Relaxed point defects in Be2Sn2AsP3 (C2)

Each is one defect in a periodic cell, named by the atoms that it adds and removes. Nearby atoms may have rearranged, and its site needn't be the most stable one. Unless it was free, the lattice is the bulk crystal's, which may come from another functional.

One interstitial Zn atom (As16Be32P48Sn32Zn, charge +2), relaxed in r2SCAN:
129
Lattice="4.8297 10.9181 -9.7909 -4.8297 10.9181 9.7909 14.6548 0 -4.9062" pbc="T T T"
P 18.266 9.892 -12.261
Be 16.424 10.926 -11.692
P 14.745 9.591 -11.264
Sn 12.821 10.989 -10.433
As 10.973 9.296 -9.809
Sn 15.232 8.261 -9.175
Sn 9.116 10.987 -9.166
Sn 15.273 13.64 -9.042
P 13.299 6.866 -8.347
P 7.176 9.599 -8.338
P 13.273 12.312 -8.324
Be 11.604 8.208 -7.927
Be 5.47 10.927 -7.886
Be 11.573 13.643 -7.851
P 9.732 7.184 -7.412
P 9.726 12.592 -7.332
Be 14.039 5.467 -6.817
Be 7.9 8.21 -6.794
Be 14.026 10.923 -6.785
Be 7.892 13.65 -6.775
Be 14.012 16.375 -6.753
P 12.384 4.086 -6.398
P 6.176 6.907 -6.404
P 12.315 9.606 -6.392
P 6.207 12.312 -6.359
P 12.318 15.047 -6.352
Sn 10.501 5.56 -5.686
Sn 4.238 8.283 -5.531
Sn 10.39 10.989 -5.514
Sn 4.292 13.717 -5.511
Sn 10.389 16.446 -5.517
As 8.574 3.89 -4.905
As 2.427 6.553 -4.889
As 8.547 9.274 -4.896
As 2.457 11.996 -4.894
As 8.549 14.741 -4.89
Sn 6.529 5.533 -4.352
Sn 12.834 2.788 -4.274
Sn 12.949 8.342 -4.327
Sn 6.699 10.992 -4.268
Sn 12.812 13.712 -4.272
Sn 6.698 16.445 -4.269
Sn 12.803 19.178 -4.275
P 10.997 6.885 -3.509
P 10.882 1.422 -3.44
P 4.713 4.093 -3.431
P 4.769 9.59 -3.435
P 10.878 12.322 -3.431
P 4.764 15.054 -3.429
P 10.877 17.784 -3.435
Zn 9.105 5.532 -3.074
Be 9.181 2.714 -2.957
Be 3.04 5.469 -2.992
Be 9.205 8.223 -3.015
Be 3.057 10.919 -2.972
Be 9.174 13.657 -2.996
Be 3.061 16.381 -2.993
Be 9.173 19.113 -2.991
P 7.324 1.697 -2.454
P 1.21 4.408 -2.455
P 7.326 12.607 -2.454
P 13.439 15.336 -2.458
P 7.325 18.065 -2.455
P 7.334 7.08 -2.425
P 1.206 9.873 -2.444
P 1.21 15.349 -2.411
Be 5.481 2.717 -1.888
Be 11.65 5.458 -1.874
Be 5.438 8.217 -1.863
Be 11.594 10.919 -1.897
Be 5.485 13.65 -1.89
Be 11.598 16.383 -1.897
Be 5.487 19.113 -1.901
P 3.787 1.398 -1.462
P 3.794 6.844 -1.46
P 9.912 9.571 -1.47
P 3.793 12.321 -1.459
P 9.912 15.049 -1.476
P 3.788 17.787 -1.483
P 9.923 4.098 -1.352
Sn 1.862 2.801 -0.629
Sn 1.875 8.263 -0.629
Sn 7.978 10.983 -0.648
Sn 1.865 13.71 -0.607
Sn 7.986 16.447 -0.645
Sn 1.861 19.176 -0.632
Sn 7.909 5.491 -0.442
As 0.027 1.089 0.001
As 6.072 3.78 0.041
As 0.044 6.534 -0.002
As 6.142 9.281 0.011
As 0.017 12.015 0.015
As 6.148 14.741 -0.006
As 0.015 17.484 0.018
Sn 10.414 8.26 0.626
Sn 4.275 10.985 0.623
Sn 10.396 13.716 0.607
Sn 4.287 16.444 0.584
Sn 4.252 5.534 0.651
P 8.472 12.309 1.441
P 2.332 4.126 1.47
P 8.475 6.905 1.531
P 2.348 9.592 1.466
P 2.35 15.073 1.463
Be 0.641 5.466 1.919
Be 6.741 8.215 1.926
Be 0.653 10.936 1.909
Be 6.769 13.635 1.875
Be 0.626 16.383 1.898
P 4.917 12.607 2.444
P -1.202 4.403 2.453
P 4.906 7.148 2.458
P -1.202 9.894 2.471
Be 3.058 13.625 2.94
Be 3.066 8.194 3.012
Be 9.187 10.922 2.997
P 1.38 6.858 3.434
P 7.491 9.605 3.437
P 1.382 12.328 3.441
Sn -0.582 13.695 4.245
Sn -0.539 8.257 4.272
Sn 5.555 10.99 4.27
As -2.391 6.56 4.903
As 3.723 9.282 4.904
As -2.411 11.998 4.906
Sn 1.872 10.983 5.521
P -0.067 9.601 6.356
Be -1.775 10.923 6.804
P -3.625 9.878 7.347

One interstitial Zn atom (As16Be32P48Sn32Zn, charge +1, atomic moments summing to 0.5 μB), relaxed in r2SCAN:
129
Lattice="4.8297 10.9181 -9.7909 -4.8297 10.9181 9.7909 14.6548 0 -4.9062" pbc="T T T"
P 18.262 9.897 -12.259
Be 16.421 10.934 -11.689
P 14.734 9.598 -11.269
Sn 12.811 10.996 -10.425
As 10.96 9.297 -9.815
Sn 15.226 8.268 -9.182
Sn 9.106 10.99 -9.171
Sn 15.232 13.665 -9.072
P 13.299 6.865 -8.348
P 7.17 9.6 -8.34
P 13.266 12.302 -8.306
Be 11.603 8.211 -7.933
Be 5.465 10.93 -7.892
Be 11.568 13.636 -7.856
P 15.859 4.409 -7.363
P 9.736 7.182 -7.41
P 9.721 12.59 -7.333
Be 14.034 5.467 -6.813
Be 7.899 8.206 -6.801
Be 14.027 10.921 -6.79
Be 7.886 13.649 -6.784
Be 14.015 16.374 -6.758
P 12.374 4.093 -6.405
P 6.171 6.905 -6.417
P 12.33 9.609 -6.412
P 6.197 12.316 -6.361
P 12.317 15.046 -6.358
Sn 10.484 5.557 -5.664
Sn 4.238 8.28 -5.535
Sn 10.4 10.979 -5.522
Sn 4.271 13.716 -5.518
Sn 10.385 16.445 -5.521
As 8.545 3.862 -4.944
As 2.42 6.554 -4.894
As 8.546 9.268 -4.898
As 2.434 12.001 -4.886
As 8.543 14.738 -4.896
Sn 6.528 5.539 -4.355
Sn 12.826 2.8 -4.279
Sn 12.896 8.33 -4.326
Sn 6.694 10.988 -4.274
Sn 12.809 13.707 -4.277
Sn 6.695 16.446 -4.276
Sn 12.801 19.185 -4.277
P 10.955 6.875 -3.484
P 10.877 1.426 -3.439
P 4.706 4.091 -3.438
P 4.767 9.582 -3.437
P 10.875 12.317 -3.437
P 4.758 15.055 -3.437
P 10.875 17.785 -3.44
Zn 9.071 5.51 -3.097
Be 9.173 2.725 -2.982
Be 3.036 5.463 -2.998
Be 9.189 8.208 -3.008
Be 3.06 10.916 -2.985
Be 9.172 13.652 -3
Be 3.052 16.381 -2.994
Be 9.169 19.115 -2.998
P 7.324 1.699 -2.456
P 7.324 12.601 -2.457
P 13.437 15.333 -2.463
P 7.319 18.067 -2.46
P 7.318 7.091 -2.414
P 1.21 9.873 -2.448
P 1.209 15.344 -2.413
Be 5.479 2.722 -1.89
Be 11.626 5.46 -1.885
Be 5.448 8.193 -1.875
Be 11.601 10.913 -1.906
Be 5.483 13.651 -1.9
Be 11.596 16.381 -1.903
Be 5.48 19.116 -1.908
P 3.781 1.403 -1.466
P 3.787 6.842 -1.469
P 9.915 9.57 -1.479
P 3.793 12.318 -1.468
P 9.906 15.048 -1.477
P 3.783 17.788 -1.486
P 9.923 4.106 -1.392
Sn 1.851 2.8 -0.629
Sn 1.87 8.259 -0.629
Sn 7.986 10.981 -0.649
Sn 1.87 13.716 -0.616
Sn 7.979 16.45 -0.648
Sn 1.856 19.178 -0.634
Sn 7.932 5.496 -0.446
As 0.014 1.092 -0.002
As 6.081 3.783 0.039
As 0.029 6.546 -0.006
As 6.141 9.275 0.001
As 0.021 12.014 0.009
As 6.138 14.742 -0.011
As 0.007 17.485 0.013
Sn 4.257 5.532 0.642
Sn 10.408 8.259 0.624
Sn 4.281 10.984 0.618
Sn 10.4 13.712 0.603
Sn 4.281 16.449 0.588
P 8.467 12.315 1.44
P 2.33 4.129 1.464
P 8.474 6.905 1.543
P 2.351 9.593 1.462
P 2.344 15.072 1.456
Be 0.636 5.47 1.904
Be 6.742 8.212 1.92
Be 0.655 10.935 1.907
Be 6.764 13.638 1.873
Be 0.623 16.384 1.889
P 11.026 9.88 2.44
P 4.913 12.608 2.437
P -1.207 4.415 2.451
P 4.903 7.149 2.454
P -1.191 9.902 2.455
Be 3.052 13.632 2.934
Be 3.062 8.194 3.009
Be 9.183 10.924 2.991
P 1.37 6.86 3.43
P 7.485 9.606 3.429
P 1.379 12.332 3.43
Sn -0.588 13.691 4.244
Sn -0.551 8.267 4.26
Sn 5.554 10.998 4.269
As -2.395 6.555 4.898
As 3.718 9.29 4.898
As -2.416 11.99 4.899
Sn 1.867 10.991 5.515
P -0.071 9.601 6.348
Be -1.778 10.923 6.8

One interstitial F atom (As6Be12FP18Sn12, charge +1), loosely relaxed in r2SCAN:
49
Lattice="-3.7051 8.1886 -4.8901 3.7051 8.1886 4.8901 4.8297 0 -9.7909" pbc="T T T"
Be 1.741 8.17 -12.783
P 2.484 4.144 -11.291
P 2.456 9.584 -11.272
As 4.786 11.984 -9.788
Sn 2.908 2.691 -9.293
Sn 2.988 8.257 -9.17
Sn 2.96 13.72 -9.199
P 1.037 6.87 -8.348
Be 5.781 5.678 -7.968
Be -0.666 8.168 -7.855
Be 5.447 10.915 -7.901
P 3.599 15.318 -7.36
P 3.608 9.875 -7.349
P 3.043 4.051 -7.161
F 4.567 4.94 -7.19
Be 1.569 5.513 -6.751
Be 1.767 10.921 -6.807
P 0.07 9.596 -6.367
P 6.304 6.994 -6.338
Sn 4.238 8.224 -5.562
Sn 4.266 13.72 -5.541
Sn 4.19 2.61 -5.382
As 2.385 6.53 -4.907
As 2.438 12.003 -4.919
As 2.305 0.978 -4.846
Sn 0.532 2.788 -4.256
Sn 0.549 8.257 -4.28
Sn 0.632 13.742 -4.289
P 4.728 4.135 -3.452
P 4.702 9.532 -3.452
P -1.374 6.853 -3.43
P -1.272 12.348 -3.45
Be 3.027 5.449 -3.017
Be 3.02 10.892 -3.028
P 1.199 4.415 -2.464
P 1.177 9.866 -2.454
P 1.217 15.325 -2.425
Be -0.63 5.456 -1.908
Be 5.458 8.154 -1.921
Be -0.656 10.926 -1.899
P 3.759 6.845 -1.487
P 3.678 12.271 -1.461
Sn 1.881 2.846 -0.63
Sn 1.854 8.266 -0.642
Sn 1.78 13.705 -0.603
As 0.062 1.123 0.016
As 0.007 6.558 -0.025
P 2.321 9.59 1.463
Be 3.141 8.277 3.007

One interstitial F atom (As6Be12FP18Sn12, atomic moments summing to 0.5 μB), loosely relaxed in r2SCAN:
49
Lattice="-3.7051 8.1886 -4.8901 3.7051 8.1886 4.8901 4.8297 0 -9.7909" pbc="T T T"
Be 1.746 8.189 -12.783
P 2.453 9.611 -11.283
As 4.743 12.002 -9.792
As 4.817 6.489 -9.713
Sn 2.87 2.687 -9.295
Sn 2.98 8.262 -9.193
Sn 2.932 13.749 -9.202
P 1.011 6.903 -8.367
Be -0.683 8.192 -7.876
Be 5.432 10.922 -7.921
Be 5.811 5.563 -7.8
P 3.597 9.872 -7.369
P 3.602 15.328 -7.354
P 2.752 3.925 -7.182
F 4.975 4.693 -6.908
Be 1.559 5.572 -6.787
Be 1.764 10.932 -6.824
P 0.069 9.599 -6.375
P 6.187 12.325 -6.417
P 6.337 7.056 -6.326
Sn 4.218 8.202 -5.598
Sn 4.179 2.724 -5.499
Sn 4.277 13.717 -5.547
As 2.34 1.013 -4.862
As 2.367 6.516 -4.939
As 2.458 12.001 -4.927
Sn 0.542 2.801 -4.294
Sn 0.552 8.259 -4.283
Sn 0.681 13.758 -4.306
P 4.713 4.14 -3.473
P 4.671 9.49 -3.502
P -1.175 12.341 -3.482
P -1.376 6.863 -3.419
Be 3.017 5.448 -3.029
Be 3.024 10.884 -3.021
P 1.186 4.423 -2.471
P 1.188 9.837 -2.432
P 1.212 15.352 -2.429
Be -0.635 5.466 -1.88
Be 5.448 8.167 -1.923
Be -0.637 10.918 -1.913
P 3.751 6.846 -1.493
P 3.644 12.324 -1.471
Sn 1.897 2.866 -0.639
Sn 1.82 8.214 -0.609
Sn 1.738 13.716 -0.594
As 0.07 1.162 0.022
P 2.323 9.614 1.443
Be 3.153 8.329 3.006

One interstitial F atom (As16Be32FP48Sn32, charge -1), loosely relaxed in r2SCAN:
129
Lattice="4.8297 10.9181 -9.7909 -4.8297 10.9181 9.7909 14.6548 0 -4.9062" pbc="T T T"
P 18.272 9.877 -12.249
Be 16.428 10.912 -11.689
P 14.735 9.588 -11.259
Sn 12.802 10.993 -10.434
As 10.966 9.285 -9.798
Sn 15.222 8.26 -9.173
Sn 9.106 10.984 -9.173
Sn 15.21 13.708 -9.138
P 13.292 6.868 -8.337
P 7.169 9.593 -8.339
P 13.28 12.309 -8.327
Be 11.577 8.197 -7.9
Be 5.468 10.924 -7.898
Be 11.58 13.651 -7.89
P 9.723 7.156 -7.382
P 15.853 9.876 -7.351
P 15.858 15.345 -7.35
P 9.734 12.601 -7.348
Be 14.014 5.46 -6.802
Be 7.893 8.194 -6.803
Be 14.007 10.918 -6.794
Be 7.897 13.649 -6.785
Be 14.011 16.387 -6.795
P 12.34 4.13 -6.411
P 6.199 6.863 -6.364
P 12.323 9.592 -6.376
P 6.207 12.311 -6.363
P 12.32 15.049 -6.367
Sn 10.39 5.538 -5.549
Sn 4.274 8.261 -5.528
Sn 10.392 10.982 -5.532
Sn 4.298 13.71 -5.501
Sn 10.389 16.449 -5.534
As 8.516 3.827 -4.921
As 2.429 6.559 -4.888
As 8.532 9.296 -4.905
As 2.425 12.022 -4.888
As 8.548 14.745 -4.891
Sn 12.836 2.807 -4.284
Sn 6.69 5.528 -4.278
Sn 12.806 8.281 -4.279
Sn 6.689 10.992 -4.278
Sn 12.813 13.715 -4.28
Sn 6.687 16.45 -4.275
Sn 12.812 19.184 -4.282
F 11.158 4.287 -3.679
P 10.824 6.991 -3.498
P 10.896 1.373 -3.439
P 4.753 4.14 -3.435
P 4.755 9.598 -3.437
P 10.877 12.323 -3.443
P 4.756 15.061 -3.422
P 10.877 17.786 -3.444
Be 9.152 2.711 -3.002
Be 3.05 5.465 -2.989
Be 9.145 8.253 -2.997
Be 3.047 10.929 -2.993
Be 9.168 13.653 -2.994
Be 3.037 16.412 -3.036
Be 9.168 19.116 -2.998
P 7.303 1.671 -2.472
P 7.317 7.148 -2.451
P 7.316 12.605 -2.451
P 13.438 15.336 -2.459
P 7.32 18.066 -2.454
P 1.206 4.418 -2.444
Be 11.486 5.181 -2.362
Be 5.477 2.733 -1.895
Be 5.478 8.195 -1.893
Be 11.602 10.922 -1.897
Be 5.478 13.661 -1.89
Be 11.598 16.384 -1.897
Be 5.473 19.112 -1.899
P 3.79 1.4 -1.469
P 3.783 6.863 -1.464
P 9.906 9.6 -1.458
P 3.784 12.323 -1.465
P 9.904 15.05 -1.468
P 3.777 17.779 -1.492
P 9.807 4.074 -1.395
Sn 1.855 2.788 -0.63
Sn 7.954 5.538 -0.608
Sn 1.845 8.253 -0.625
Sn 7.984 10.991 -0.63
Sn 1.854 13.726 -0.632
Sn 7.972 16.45 -0.634
Sn 1.858 19.184 -0.645
As 12.221 6.483 -0.106
As 0.025 1.073 -0.011
As 6.121 3.825 0.005
As 0.002 6.551 0.019
As 6.133 9.292 0
As 0.016 12.011 0.004
As 6.126 14.749 -0.004
As 0.014 17.48 0.003
Sn 4.278 5.527 0.62
Sn 10.442 8.223 0.603
Sn 4.277 10.995 0.627
Sn 10.396 13.719 0.623
Sn 4.269 16.461 0.601
P 2.361 4.129 1.454
P 8.467 6.881 1.46
P 2.342 9.597 1.459
P 8.46 12.327 1.454
P 2.341 15.06 1.452
Be 0.695 5.472 1.919
Be 6.76 8.2 1.898
Be 0.63 10.922 1.909
Be 6.761 13.665 1.888
Be 0.633 16.388 1.901
P 4.907 7.15 2.437
P 11.021 9.873 2.419
P 4.905 12.613 2.447
P -1.076 4.386 2.471
P -1.207 9.874 2.461
Be 3.07 8.202 3.009
Be 9.191 10.917 2.988
Be 3.049 13.658 2.998
P 1.384 6.88 3.439
P 7.491 9.592 3.419
P 1.366 12.316 3.423
Sn -0.598 8.219 4.276
Sn 5.569 10.991 4.267
Sn -0.557 13.719 4.267
As 3.723 9.289 4.893
As -2.401 12.018 4.902
Sn 1.845 10.972 5.507
P -0.084 9.584 6.344
Be -1.78 10.921 6.8

One interstitial C atom (As6Be12CP18Sn12, charge +2), loosely relaxed in r2SCAN:
49
Lattice="-3.7051 8.1886 -4.8901 3.7051 8.1886 4.8901 4.8297 0 -9.7909" pbc="T T T"
Be 1.741 8.269 -12.794
P 2.448 9.661 -11.267
P 2.47 4.141 -11.228
As 4.797 1.141 -9.787
As 4.764 6.523 -9.758
Sn 3.01 8.371 -9.184
Sn 2.961 13.729 -9.157
Sn 2.939 2.822 -9.13
P 1.075 7.015 -8.323
P 1.07 12.332 -8.224
Be 5.443 5.44 -7.889
Be -0.662 8.299 -7.891
Be 5.453 10.974 -7.89
P 3.633 15.368 -7.361
P 3.587 4.421 -7.295
P 3.646 9.913 -7.301
Be 1.869 5.662 -6.845
Be 1.806 10.887 -6.693
P 0.016 4.465 -6.459
P 6.214 6.828 -6.402
P 0.071 9.632 -6.325
Sn 4.292 8.192 -5.595
Sn 4.243 2.831 -5.452
Sn 4.399 13.898 -5.524
As 2.369 1.13 -4.908
As 2.415 6.548 -4.88
As 2.484 12.288 -4.742
Sn 0.491 2.838 -4.379
Sn 0.496 8.191 -4.305
Sn 0.449 13.882 -4.213
P 4.833 9.389 -3.471
P -1.421 6.872 -3.395
Be 3.036 5.452 -2.987
Be 2.985 10.219 -3.001
C 3.111 11.88 -2.983
P 1.161 4.426 -2.515
P 1.056 9.714 -2.421
P 1.173 15.479 -2.442
Be -0.663 5.463 -1.891
Be 5.507 8.129 -1.855
Be -0.678 10.961 -1.917
P 3.743 6.873 -1.478
Sn 1.812 2.83 -0.667
Sn 1.788 8.196 -0.575
Sn 1.651 13.889 -0.598
As -0.015 12.012 -0.019
P 2.33 4.142 1.424
P 2.29 9.632 1.435
Be 3.003 8.278 3

One interstitial C atom (As6Be12CP18Sn12, charge +4), loosely relaxed in r2SCAN:
49
Lattice="-3.7051 8.1886 -4.8901 3.7051 8.1886 4.8901 4.8297 0 -9.7909" pbc="T T T"
Be 1.799 8.252 -12.82
P 2.552 4.098 -11.266
P 2.502 9.626 -11.292
Sn 2.982 2.795 -9.154
Sn 3.104 8.34 -9.227
Sn 3.018 13.711 -9.191
P 1.137 6.976 -8.356
P 1.109 12.314 -8.301
Be 5.513 5.439 -7.908
Be -0.601 8.224 -7.899
Be 5.504 10.952 -7.921
P 3.673 15.351 -7.391
P 3.668 4.4 -7.338
P 3.696 9.887 -7.326
Be 1.763 10.757 -6.977
Be 2.038 5.701 -6.896
P 0.155 4.481 -6.423
P 6.227 6.83 -6.403
P 0.09 9.59 -6.354
Sn 4.323 8.213 -5.573
Sn 4.535 13.898 -5.595
Sn 4.295 2.806 -5.507
As 2.424 1.099 -4.939
As 2.461 6.526 -4.883
As 2.603 12.278 -4.704
Sn 0.572 2.747 -4.268
Sn 0.559 8.193 -4.316
Sn 0.444 13.849 -4.217
P -1.338 12.293 -3.463
P -1.354 6.867 -3.402
P 4.832 9.438 -3.436
Be 3.076 5.415 -3.009
Be 3.012 10.395 -2.99
C 3.208 12.152 -2.988
P 1.219 4.421 -2.507
P 1.227 15.428 -2.465
P 1.13 9.72 -2.442
Be -0.61 5.449 -1.911
Be 5.541 8.101 -1.889
Be -0.617 10.936 -1.921
P 3.817 6.812 -1.519
Sn 1.856 2.807 -0.671
Sn 1.857 8.167 -0.623
Sn 1.691 13.865 -0.573
As 0.011 1.112 -0.015
As 0.017 6.483 0.004
As 0.031 11.979 -0.034
P 2.314 9.575 1.41
Be 3.045 8.241 2.99

One interstitial C atom (As6Be12CP18Sn12), loosely relaxed in r2SCAN:
49
Lattice="-3.7051 8.1886 -4.8901 3.7051 8.1886 4.8901 4.8297 0 -9.7909" pbc="T T T"
Be 1.716 8.191 -12.824
P 2.497 9.448 -11.207
As 4.766 1.15 -9.789
As 4.835 6.483 -9.78
As 4.727 11.984 -9.79
Sn 2.909 13.734 -9.234
Sn 2.924 2.902 -9.113
Sn 2.909 8.093 -9.091
P 0.719 6.761 -8.419
Be 5.628 5.458 -7.93
Be -0.809 8.235 -7.893
Be 5.423 10.901 -7.916
C 0.966 5.27 -7.53
P 3.555 15.363 -7.456
P 3.58 9.827 -7.364
P 3.948 4.308 -7.291
Be 1.731 10.891 -6.833
Be 2.348 5.408 -6.604
P 6.196 6.921 -6.421
P 0.021 9.574 -6.4
P 6.158 12.323 -6.382
Sn 4.175 13.702 -5.693
Sn 4.344 2.697 -5.451
Sn 4.303 8.309 -5.507
As 2.374 11.983 -4.977
As 2.351 1.14 -4.926
As 2.494 6.611 -4.788
Sn 0.542 2.966 -4.427
Sn 0.507 8.227 -4.317
Sn 0.581 13.708 -4.263
P 4.725 4.134 -3.425
P -1.42 6.86 -3.433
P 4.734 9.627 -3.411
P -1.3 12.273 -3.44
Be 2.954 10.839 -3.119
Be 3.049 5.458 -2.935
P 1.183 4.442 -2.471
P 1.16 9.815 -2.476
P 1.1 15.358 -2.436
Be -0.666 5.462 -1.913
Be 5.449 8.202 -1.915
Be -0.667 10.852 -1.887
P 3.559 12.439 -1.804
P 3.77 6.86 -1.441
Sn 1.81 2.806 -0.652
Sn 1.82 8.248 -0.623
Sn 1.708 13.728 -0.616
P 2.344 9.677 1.39
Be 3.032 8.291 2.97

One interstitial C atom (As6Be12CP18Sn12, charge +1, atomic moments summing to 0.5 μB), loosely relaxed in r2SCAN:
49
Lattice="-3.7051 8.1886 -4.8901 3.7051 8.1886 4.8901 4.8297 0 -9.7909" pbc="T T T"
Be 1.733 8.175 -12.814
P 2.498 9.454 -11.21
As 4.804 1.113 -9.806
As 4.73 11.986 -9.799
Sn 2.979 2.84 -9.159
Sn 2.907 13.73 -9.231
Sn 2.926 8.095 -9.097
P 0.707 6.758 -8.432
Be 5.601 5.462 -7.939
Be -0.832 8.253 -7.909
Be 5.427 10.903 -7.929
P 3.585 9.826 -7.373
P 3.571 15.346 -7.428
P 3.889 4.319 -7.332
C 0.884 5.448 -7.273
Be 1.736 10.873 -6.853
Be 2.374 5.447 -6.513
P 6.192 6.915 -6.42
P 0.031 9.559 -6.418
P 6.169 12.305 -6.392
Sn 4.162 13.644 -5.702
Sn 4.34 2.709 -5.481
Sn 4.314 8.325 -5.514
As 2.361 1.136 -4.95
As 2.349 11.961 -4.983
As 2.537 6.637 -4.729
Sn 0.554 2.93 -4.405
Sn 0.525 8.23 -4.328
Sn 0.566 13.702 -4.277
P 4.732 4.12 -3.439
P -1.394 6.844 -3.449
P 4.758 9.643 -3.419
P -1.319 12.269 -3.449
Be 2.966 10.859 -3.131
Be 3.066 5.442 -2.914
P 1.191 4.432 -2.477
P 1.167 9.826 -2.489
P 1.092 15.369 -2.471
Be -0.662 5.444 -1.924
Be 5.452 8.197 -1.926
Be -0.662 10.852 -1.901
P 3.494 12.441 -1.717
P 3.774 6.858 -1.443
Sn 1.829 2.794 -0.664
Sn 1.823 8.25 -0.645
Sn 1.641 13.781 -0.624
As 0.007 6.482 -0.012
P 2.339 9.672 1.374
Be 3.018 8.285 2.954

One interstitial C atom (As6Be12CP18Sn12, charge +3, atomic moments summing to 0.6 μB), loosely relaxed in r2SCAN:
49
Lattice="-3.7051 8.1886 -4.8901 3.7051 8.1886 4.8901 4.8297 0 -9.7909" pbc="T T T"
Be 1.775 8.135 -12.741
P 2.618 9.392 -11.186
As 4.839 1.054 -9.741
As 4.738 6.382 -9.664
Sn 2.892 2.696 -9.403
Sn 2.965 8.193 -9.058
Sn 3.028 13.74 -9.125
P 1.001 6.848 -8.304
Be 5.432 10.922 -7.976
P 3.664 4.695 -7.945
Be -0.643 8.246 -7.949
Be 5.727 5.783 -7.709
C 5.181 4.075 -7.308
P 3.61 9.882 -7.335
P 3.605 15.335 -7.296
Be 1.81 5.515 -6.814
Be 1.741 10.914 -6.796
P 6.08 12.316 -6.47
P 0.118 4.153 -6.396
P 0.062 9.579 -6.358
P 6.274 7.064 -6.194
Sn 4.58 2.809 -5.522
Sn 4.222 8.309 -5.488
Sn 4.179 13.708 -5.491
As 2.513 1.202 -4.971
As 2.452 6.515 -4.91
As 2.299 11.946 -4.857
Sn 0.608 2.828 -4.321
Sn 0.563 8.215 -4.293
Sn 0.513 13.753 -4.235
P 4.791 4.162 -3.421
P -1.352 6.832 -3.42
P 4.72 9.613 -3.397
Be 3.06 5.448 -3.013
Be 3.055 10.937 -2.962
P 1.191 4.414 -2.451
P 1.2 9.829 -2.46
P 1.195 15.366 -2.458
Be -0.682 5.395 -1.91
Be 5.516 8.259 -1.885
Be -0.61 10.798 -1.799
P 3.73 6.845 -1.447
Sn 1.793 2.757 -0.678
Sn 1.851 8.271 -0.6
Sn 1.876 13.727 -0.648
As 0.008 12.022 -0.047
P 2.351 9.622 1.449
P 1.947 3.821 1.703
Be 3.121 8.295 2.986

One interstitial O atom (As6Be12OP18Sn12, charge -2), loosely relaxed in r2SCAN:
49
Lattice="-3.7051 8.1886 -4.8901 3.7051 8.1886 4.8901 4.8297 0 -9.7909" pbc="T T T"
Be 1.736 8.18 -12.792
P 2.465 9.575 -11.258
As 4.82 6.531 -9.788
As 4.767 11.983 -9.8
Sn 2.95 2.831 -9.18
Sn 2.977 8.262 -9.17
Sn 2.942 13.701 -9.149
O 1.184 4.129 -8.595
P 1.003 6.964 -8.391
Be 5.508 5.459 -7.884
Be -0.694 8.217 -7.899
Be 5.461 10.889 -7.919
Be 1.614 5.085 -7.385
P 3.728 4.392 -7.336
P 3.621 9.856 -7.329
P 3.626 15.294 -7.343
Be 1.732 10.874 -6.834
P 6.236 12.288 -6.458
P 6.191 6.847 -6.352
P 0.053 9.558 -6.356
P -0.028 4.144 -6.172
Sn 4.254 2.79 -5.519
Sn 4.219 8.199 -5.493
Sn 4.298 13.629 -5.496
As 2.366 6.485 -4.976
As 2.319 12 -4.994
As 2.372 1.094 -4.908
Sn 0.534 13.703 -4.288
Sn 0.517 2.772 -4.21
Sn 0.58 8.226 -4.25
P 4.722 4.107 -3.426
P -1.387 6.862 -3.401
P 4.835 9.473 -3.444
Be 3.701 11.355 -3.27
Be 3.027 5.466 -3.03
P 1.197 9.888 -2.489
P 1.191 15.304 -2.452
P 1.218 4.396 -2.423
Be -0.636 5.441 -1.917
Be 5.483 8.115 -1.902
Be -0.655 10.872 -1.914
P 3.74 6.845 -1.474
Sn 1.804 8.279 -0.684
Sn 1.855 2.777 -0.607
Sn 1.778 13.725 -0.57
As 0.01 1.08 -0.014
P 2.339 4.115 1.474
P 2.309 9.526 1.466
Be 3.062 8.158 3.006

One interstitial O atom (As6Be12OP18Sn12), loosely relaxed in r2SCAN:
49
Lattice="-3.7051 8.1886 -4.8901 3.7051 8.1886 4.8901 4.8297 0 -9.7909" pbc="T T T"
Be 1.744 8.171 -12.817
P 2.502 9.559 -11.29
As 4.799 1.078 -9.814
Sn 2.959 2.765 -9.188
Sn 3.053 8.267 -9.209
Sn 2.943 13.723 -9.209
P 1.38 6.543 -8.392
Be 5.435 10.896 -7.953
Be 5.463 5.451 -7.914
O 0.01 7.096 -7.859
Be -0.927 8.291 -7.777
P 3.58 9.893 -7.358
P 3.612 15.32 -7.369
P 3.696 4.309 -7.345
Be 1.736 10.956 -6.803
Be 1.904 5.278 -6.743
P 6.081 6.873 -6.378
P -0.001 9.684 -6.355
P 6.232 12.24 -6.444
Sn 4.318 13.624 -5.647
Sn 4.282 2.727 -5.507
Sn 4.186 8.265 -5.53
As 2.37 1.081 -4.918
As 2.353 6.549 -4.922
As 2.412 12.031 -4.907
Sn 0.522 2.798 -4.305
Sn 0.497 8.27 -4.326
Sn 0.554 13.749 -4.282
P 4.732 4.135 -3.462
P -1.396 6.845 -3.461
P 4.731 9.575 -3.444
Be 3.025 5.455 -3.038
Be 3.038 10.911 -3.021
P 1.184 4.411 -2.483
P 1.189 9.857 -2.489
P 0.963 15.378 -2.415
Be -0.652 5.442 -1.948
Be 5.466 8.17 -1.926
Be -0.646 10.913 -1.923
P 3.768 6.841 -1.512
P 3.759 12.315 -1.504
Sn 1.844 8.237 -0.676
Sn 1.825 13.75 -0.692
Sn 1.79 2.845 -0.609
As 0.015 6.509 -0.043
As -0.018 12.02 -0.037
P 2.292 9.577 1.41
P 2.338 4.145 1.462
Be 2.893 8.207 3.005
